Relaxed structures from a DFT study of an O dangling bond (backed by one Si) near the interface of SiO2 on Si(001) (model 4)

They can include metastable forms and reference structures, such as a clean host or a free molecule. Learned potentials proposed many of the starting structures, and made any amorphous part.

A periodic cell (H11O218Si330, charge -1), relaxed in HSE06:
559
Lattice="11.5491 11.5491 0 -11.5491 11.5491 0 0.6552 -0.0234 34.7783" pbc="T T T"
O -3.763 7.341 0.303
Si -1.058 11.554 0.259
Si 10.5 11.556 0.269
O -3.759 18.894 0.313
Si -5.385 11.204 0.377
Si 6.16 11.205 0.386
Si -5.318 7.711 0.58
Si 6.23 7.707 0.573
O -1.609 13.044 0.568
O 9.944 13.046 0.573
Si 1.329 3.95 0.817
Si -10.233 11.54 0.819
Si 1.308 11.539 0.817
Si 1.32 15.496 0.815
O -5.32 12.732 0.934
O 6.223 12.735 0.938
Si -1.059 4.198 0.954
Si -1.068 15.747 0.953
O -5.981 6.339 1.126
O 5.567 6.333 1.115
Si -0.901 7.71 1.108
Si 1.489 7.698 1.095
Si 1.491 19.244 1.102
Si -0.898 19.259 1.113
O -1.844 10.748 1.424
O 9.711 10.749 1.431
O -5.635 15.312 1.714
O 5.913 15.314 1.715
Si 1.871 1.95 2.041
Si -1.717 2.268 2.046
Si -5.547 9.546 2.045
Si 5.998 9.54 2.045
Si 1.867 13.498 2.04
Si -1.721 13.813 2.042
Si -9.61 9.693 2.207
Si 1.937 9.693 2.205
Si -5.575 13.737 2.199
Si 5.972 13.74 2.204
Si 1.988 5.719 2.251
Si -5.692 16.839 2.325
Si 5.857 16.839 2.332
Si 1.987 17.263 2.253
Si -1.598 5.905 2.381
Si -1.667 9.448 2.403
Si -1.599 17.454 2.383
Si -1.665 20.997 2.408
Si -7.541 9.594 3.377
Si 4.005 9.594 3.377
Si -7.641 13.429 3.355
Si 3.905 13.43 3.357
Si -3.666 5.719 3.513
Si -3.709 9.51 3.541
Si 7.839 9.509 3.54
Si -3.621 13.493 3.469
Si 7.929 13.494 3.47
Si -3.668 17.268 3.511
Si 0.094 1.923 3.557
Si 3.926 5.63 3.596
Si 0.09 13.471 3.555
Si 3.924 17.177 3.599
Si 0.22 5.749 3.783
Si 0.199 9.63 3.772
Si 0.219 17.296 3.785
Si 0.201 21.179 3.774
Si -7.571 7.665 4.811
Si 3.978 7.665 4.811
Si -7.55 11.517 4.774
Si -3.658 11.52 4.81
Si 3.998 11.517 4.773
Si 7.89 11.52 4.809
Si -3.642 3.812 4.904
Si -3.737 7.617 4.913
Si -7.626 15.252 4.9
Si 3.922 15.252 4.903
Si -3.643 15.361 4.902
Si -3.737 19.165 4.912
Si 0.147 3.777 5.006
Si -11.392 11.596 4.992
Si 0.156 11.595 4.99
Si 0.145 15.324 5.007
Si 0.194 7.685 5.068
Si 0.195 19.233 5.068
Si -5.674 7.652 6.223
Si 5.874 7.653 6.223
Si -5.616 11.54 6.156
Si 5.933 11.54 6.156
Si -5.635 15.334 6.191
Si 5.914 15.334 6.192
Si -1.781 3.806 6.322
Si 2.075 3.755 6.329
Si -1.805 7.655 6.284
Si 2.147 7.677 6.32
Si -9.418 11.535 6.257
Si -1.799 11.526 6.275
Si 2.13 11.534 6.256
Si 9.75 11.526 6.274
Si 2.073 15.303 6.331
Si -1.783 15.354 6.322
Si -1.806 19.203 6.283
Si 2.148 19.226 6.321
Si -5.638 9.606 7.548
Si 5.911 9.606 7.548
Si -1.782 5.74 7.641
Si 2.109 5.719 7.632
Si -9.436 9.615 7.643
Si -1.793 9.586 7.616
Si 2.113 9.615 7.642
Si -5.616 13.433 7.578
Si 5.934 13.433 7.579
Si -5.654 17.264 7.565
Si -1.783 17.289 7.641
Si 2.108 17.268 7.633
Si 5.895 17.264 7.565
Si -1.794 21.135 7.615
Si -9.443 13.409 7.68
Si -1.796 13.429 7.655
Si 2.105 13.408 7.681
Si 9.754 13.429 7.655
Si -3.732 5.735 8.94
Si -3.73 9.581 8.94
Si 7.819 9.581 8.94
Si -3.732 17.284 8.94
Si 0.147 1.867 8.99
Si 0.162 5.731 8.964
Si 4.023 5.715 8.985
Si -7.51 9.61 8.991
Si 0.147 9.578 8.962
Si 4.039 9.61 8.991
Si -7.506 13.448 8.994
Si -3.723 13.44 8.985
Si 0.146 13.416 8.99
Si 4.043 13.448 8.994
Si 7.826 13.44 8.985
Si 0.161 17.281 8.964
Si 4.023 17.264 8.986
Si 0.147 21.128 8.962
Si 0.152 3.814 10.33
Si 0.16 7.644 10.322
Si 4.03 7.649 10.326
Si -3.72 7.651 10.303
Si 7.829 7.652 10.303
Si -3.725 11.492 10.302
Si 0.124 11.494 10.332
Si 7.825 11.493 10.302
Si 11.674 11.495 10.332
Si -3.713 15.386 10.321
Si 0.151 15.363 10.33
Si 7.836 15.386 10.321
Si 0.159 19.193 10.322
Si 4.03 19.198 10.326
Si -7.515 11.536 10.35
Si 4.034 11.535 10.35
Si -7.516 15.365 10.369
Si 4.033 15.365 10.369
Si -9.48 11.497 11.648
Si 2.069 11.496 11.648
Si -1.788 3.848 11.678
Si 2.077 3.81 11.687
Si -5.606 7.638 11.706
Si -1.786 7.646 11.655
Si 2.093 7.623 11.671
Si 5.943 7.638 11.706
Si -5.595 11.527 11.708
Si -1.82 11.513 11.668
Si 5.954 11.527 11.708
Si 9.73 11.513 11.667
Si -5.59 15.388 11.729
Si -1.788 15.396 11.677
Si 2.077 15.359 11.686
Si 5.959 15.389 11.729
Si -1.787 19.195 11.655
Si 2.093 19.173 11.67
Si 2.042 1.865 13
Si -5.633 9.58 13.02
Si -1.785 9.572 12.993
Si 2.094 9.562 12.984
Si 5.916 9.581 13.019
Si 9.764 9.574 12.992
Si 2.041 13.413 12.999
Si -1.856 13.463 13.004
Si 9.694 13.463 13.003
Si 2.094 21.112 12.983
Si 2.093 5.716 13.079
Si 5.971 5.741 13.129
Si -1.777 5.758 13.077
Si -5.536 13.461 13.062
Si 6.013 13.461 13.062
Si -1.778 17.306 13.076
Si 2.093 17.265 13.078
Si 5.971 17.29 13.129
Si 0.061 1.893 14.306
Si -3.705 9.609 14.338
Si 0.166 9.593 14.305
Si 7.843 9.612 14.338
Si -7.525 13.354 14.258
Si 0.06 13.441 14.306
Si 4.024 13.352 14.256
Si 0.167 21.143 14.303
Si 0.15 5.77 14.435
Si -7.56 9.503 14.366
Si 3.99 9.502 14.366
Si 0.15 17.319 14.434
Si 4.021 5.689 14.456
Si -3.653 5.776 14.53
Si -3.66 13.548 14.542
Si 7.89 13.549 14.541
Si 4.022 17.24 14.455
Si -3.654 17.325 14.529
Si -7.5 11.453 15.637
Si 0.139 11.518 15.638
Si 4.049 11.452 15.636
Si 11.689 11.519 15.637
Si 0.046 3.782 15.704
Si -3.623 11.502 15.708
Si 7.926 11.505 15.709
Si -7.577 15.201 15.659
Si 3.97 15.202 15.655
Si 0.044 15.331 15.703
Si 0.157 19.3 15.75
Si 3.981 7.625 15.803
Si -3.72 7.776 15.788
Si 0.156 7.751 15.753
Si 7.829 7.777 15.785
Si 3.982 19.175 15.804
Si -3.551 3.937 16.057
Si -3.554 15.487 16.058
Si 2.008 3.364 16.828
Si 2.007 14.912 16.826
Si -9.45 11.836 16.855
Si 2.1 11.835 16.855
Si -5.563 11.59 16.975
Si 5.985 11.591 16.975
Si -1.774 19.693 17.046
Si -5.636 7.61 17.148
Si 5.913 7.609 17.144
Si -1.775 8.141 17.051
Si -1.713 11.256 17.053
Si 9.837 11.258 17.053
Si 2.042 7.712 17.154
O -4.779 15.555 17.176
O 6.771 15.552 17.175
Si 2.041 19.261 17.152
O 2.034 1.829 17.396
Si -1.596 3.954 17.402
O 2.036 13.378 17.396
Si -6.119 14.653 17.401
Si 5.428 14.655 17.394
Si -1.598 15.503 17.4
O -5.588 13.13 17.468
O 5.951 13.13 17.476
O -1.715 9.697 17.581
O 9.835 9.699 17.577
H -5.588 6.268 17.777
H 5.963 6.267 17.774
O 1.976 4.338 18.116
O 1.976 15.886 18.114
O -9.414 10.889 18.159
O 2.139 10.89 18.161
O -5.475 10.642 18.305
O 6.078 10.642 18.304
O -1.649 12.263 18.338
O 9.9 12.264 18.34
O -1.807 7.191 18.373
O -1.804 18.743 18.366
Si 1.854 5.879 18.569
Si 1.851 17.427 18.566
Si -5.96 9.186 18.846
Si 5.594 9.183 18.842
Si 2.438 9.426 18.772
O -6.92 14.822 18.797
O 4.629 14.837 18.793
Si 2.433 20.975 18.77
Si -1.2 5.79 18.939
Si -1.203 17.34 18.934
Si -1.699 2.213 18.988
Si -1.71 13.762 18.985
O -7.549 9.268 19.127
O 4.005 9.27 19.129
O 0.382 6.002 19.24
O 0.38 17.547 19.238
O 3.108 6.105 19.543
O 3.104 17.649 19.544
O -3.111 13.917 19.779
O 8.452 13.918 19.794
O -0.494 2.459 20.055
O -0.512 14.009 20.06
O 6.321 8.813 20.245
O 1.65 9.458 20.185
O 1.642 21.004 20.18
O -5.237 8.82 20.253
H -1.4 9.629 20.327
Si 4.58 14.351 20.343
H -1.394 21.186 20.321
O -1.899 5.54 20.376
Si -6.968 14.343 20.353
O -1.908 17.095 20.366
O 5.41 6.385 20.686
O -5.508 13.807 20.726
O 6.037 13.801 20.714
O 5.409 17.938 20.683
O -10.631 11.992 20.792
O 0.908 11.992 20.78
O -7.928 13.126 20.821
O 3.613 13.138 20.811
Si 3.953 17.272 20.85
Si 3.951 5.72 20.853
O 4.129 4.139 21.12
Si -3.988 13.975 21.136
Si 7.555 13.972 21.133
O 4.138 15.691 21.126
Si -5.231 7.577 21.301
Si 6.317 7.575 21.301
Si 0.154 1.745 21.361
Si -10.153 10.549 21.363
Si 1.386 10.552 21.36
Si 0.143 13.291 21.357
O -3.728 7.063 21.473
O -3.731 18.61 21.49
Si -2.261 6.438 21.683
Si -1.202 9.256 21.731
Si -2.261 17.983 21.684
Si -1.195 20.805 21.722
O -1.199 7.634 21.879
O -3.836 15.379 21.922
O 7.688 15.377 21.928
O -1.2 19.185 21.868
O 3.095 6.338 22.052
O -8.788 10.922 22.15
O 3.098 17.889 22.052
O 0.987 2.816 22.25
O 2.743 10.945 22.158
O -3.535 12.823 22.176
O 7.993 12.826 22.188
O 1 14.366 22.228
O 0.224 9.864 22.257
Si -7.913 12.307 22.268
Si 3.626 12.32 22.255
O -0.956 12.676 22.348
O 10.575 12.676 22.323
O 0.227 21.412 22.257
O -2.447 9.855 22.577
O 9.108 9.861 22.57
H -6.551 11.927 22.631
H 4.987 11.936 22.619
O -5.851 7.967 22.733
O 5.682 7.989 22.721
O -2.239 5.492 23.004
O -2.21 17.032 22.995
Si -2.281 12.938 23.209
Si 9.266 12.938 23.198
Si -3.118 4.172 23.326
Si -3.109 15.723 23.331
O -8.536 13.295 23.393
O 3.038 13.324 23.396
Si 1.92 2.913 23.604
Si 2.852 5.971 23.597
Si 1.913 14.473 23.585
Si 2.851 17.533 23.596
O 2.551 4.395 23.747
O -2.234 2.898 23.789
O -2.222 14.447 23.791
O 2.556 15.95 23.759
O 1.566 6.852 24.049
O 1.567 18.414 24.044
Si -2.804 10.255 24.102
Si 8.764 10.257 24.094
Si -6.147 7.546 24.267
Si 5.407 7.533 24.25
O -2.379 11.807 24.343
O 9.168 11.815 24.34
O 4.204 6.458 24.359
O -4.376 10.131 24.369
O 7.188 10.141 24.377
O 4.21 17.995 24.364
O -4.176 16.008 24.49
O 7.36 15.988 24.504
O -4.796 6.917 24.92
O 6.771 6.926 24.877
O 1.056 14.188 24.935
O 1.056 2.642 24.952
O -1.967 9.246 25.029
O 9.596 9.255 25.026
O -6.499 8.858 25.128
O 5.056 8.855 25.123
Si 0.939 7.065 25.511
Si 0.937 18.629 25.507
Si -4.296 5.571 25.644
Si -5.444 10.024 25.588
Si 6.135 9.976 25.585
Si -4.317 17.119 25.64
O -0.358 6.109 25.734
O -0.359 17.678 25.729
O 0.437 8.582 25.831
O 0.449 20.147 25.833
O 5.334 11.344 25.878
O -6.253 11.352 25.87
O 5.249 13.937 25.913
O -6.342 14.071 25.954
H 5.492 14.813 26.226
Si -1.053 9.042 26.332
Si -1.041 20.608 26.334
O -2.88 5.692 26.383
O -2.883 17.265 26.367
Si 0.948 2.3 26.526
O 2.128 6.58 26.49
Si 0.923 13.848 26.506
O 2.129 18.129 26.478
Si -6.073 12.781 26.723
O -0.314 1.319 26.779
Si 5.511 12.643 26.825
O -0.275 12.805 26.753
O 6.16 16.683 26.773
O -5.395 16.81 26.785
Si -1.473 6.248 26.908
O -4.568 9.509 26.88
O 6.986 9.505 26.897
Si -1.486 17.815 26.897
O -9.301 13.075 27.03
O 2.28 13.15 27.02
O -1.623 7.825 27.247
O -1.121 10.382 27.185
O 10.432 10.412 27.168
O -1.618 19.396 27.245
O 0.738 3.621 27.44
O -4.557 12.537 27.367
O 7.004 12.586 27.431
O 0.676 15.158 27.417
O 2.677 10.704 27.94
Si -0.908 11.816 27.861
Si 10.663 11.831 27.869
Si 2.604 6.602 28.022
O -8.875 10.668 27.971
Si 2.606 18.132 28.009
O -7.001 12.527 28.115
O 4.518 12.576 28.121
Si 5.732 17.473 28.135
O 4.14 17.654 28.126
O -0.97 5.439 28.213
Si 5.723 5.939 28.166
O 4.131 6.153 28.193
O -6.695 9.201 28.245
O 4.858 9.291 28.24
Si -8.563 12.261 28.199
Si 2.933 12.288 28.203
O -0.968 17.019 28.209
O -4.98 7.297 28.276
Si -5.118 8.919 28.271
Si 6.425 8.937 28.304
O 6.536 7.333 28.387
O -2.214 12.521 28.444
O 2.452 8.131 28.509
O 9.341 12.504 28.485
O 2.459 19.64 28.537
Si 0.38 4.636 28.636
Si 0.359 16.183 28.621
Si -8.2 9.42 28.715
Si 3.34 9.448 28.702
Si -3.765 12.883 28.688
Si 7.826 12.907 28.769
O 1.642 17.15 28.845
O 1.62 5.652 28.875
O 0.067 11.507 29.11
O 11.627 11.505 29.113
O -3.943 14.444 29.096
O 7.622 14.474 29.12
O -5.386 16.623 29.44
O 6.159 16.623 29.425
O -4.348 9.526 29.557
O 7.209 9.591 29.556
O -9.215 12.64 29.668
O 2.304 12.657 29.668
O 0.117 3.913 30.047
O -4.249 12.083 30.014
O 0.105 15.458 30.032
O 7.288 12.124 30.071
Si -4.823 15.289 30.13
Si 6.732 15.317 30.158
Si 0.98 0.476 30.334
O -8.107 9.697 30.289
O 3.419 9.743 30.273
Si 0.946 12.028 30.341
H -4.546 6.966 30.721
H 6.967 7.004 30.681
Si -4.247 10.651 30.727
O -6.112 14.509 30.748
Si 7.306 10.669 30.761
O 5.445 14.521 30.753
O 0.108 1.559 31.157
O 0.086 13.115 31.162
O -10.225 10.8 31.348
O 1.311 10.811 31.354
Si 0.132 14.7 31.449
O -3.885 15.742 31.381
O 7.658 15.781 31.402
Si 0.138 3.141 31.456
O -4.661 7.495 31.512
O 6.884 7.514 31.489
Si -9.006 9.774 31.603
Si 2.533 9.784 31.599
O -2.893 10.561 31.639
O -5.52 10.568 31.722
O 6.026 10.57 31.736
O 8.663 10.58 31.655
O 2.019 8.308 32.042
O 2.014 19.854 32.06
O 1.46 3.35 32.34
O 4.365 7.125 32.285
Si -6.538 14.177 32.27
Si 5.013 14.183 32.28
O 1.471 14.899 32.312
O 4.361 18.662 32.29
O -1.081 3.649 32.383
O -7.039 12.663 32.391
O 4.515 12.667 32.386
O -1.072 15.216 32.384
Si -5.631 7.019 32.699
Si 5.926 7.021 32.68
O -7.968 10.269 32.735
O 3.573 10.277 32.729
Si -6.616 11.144 32.745
O 3.92 3.673 32.829
Si 4.926 11.148 32.756
O 3.921 15.225 32.834
O 2.212 5.75 32.858
Si 2.876 7.219 32.894
Si -4.349 15.756 32.935
O 2.205 17.296 32.861
Si 2.873 18.764 32.902
Si 7.199 15.767 32.964
Si -2.345 10.31 33.138
O -2.004 8.731 33.203
Si 9.209 10.318 33.155
O -5.231 14.426 33.204
O 6.325 14.426 33.206
O -5.267 17.067 33.151
O 6.271 17.066 33.185
O -2.008 20.287 33.212
Si 2.464 4.192 33.262
O -1.467 6.122 33.314
Si 2.457 15.738 33.258
O -1.469 17.68 33.317
O -0.96 11.075 33.571
O 10.594 11.079 33.581
Si -1.52 4.52 33.678
Si -1.528 16.078 33.678
O -3.087 4.179 33.947
O -5.378 8.03 33.944
O 6.183 8.027 33.931
O -3.092 15.73 33.932
Si -1.759 7.473 34.176
O -3.461 10.795 34.218
O 8.085 10.804 34.225
Si -1.758 19.027 34.183
O -6.07 11.093 34.26
O 5.47 11.097 34.269
H -8.805 11.552 34.349
H 2.741 11.555 34.35
O 2.912 7.706 34.429
O 2.919 19.243 34.439
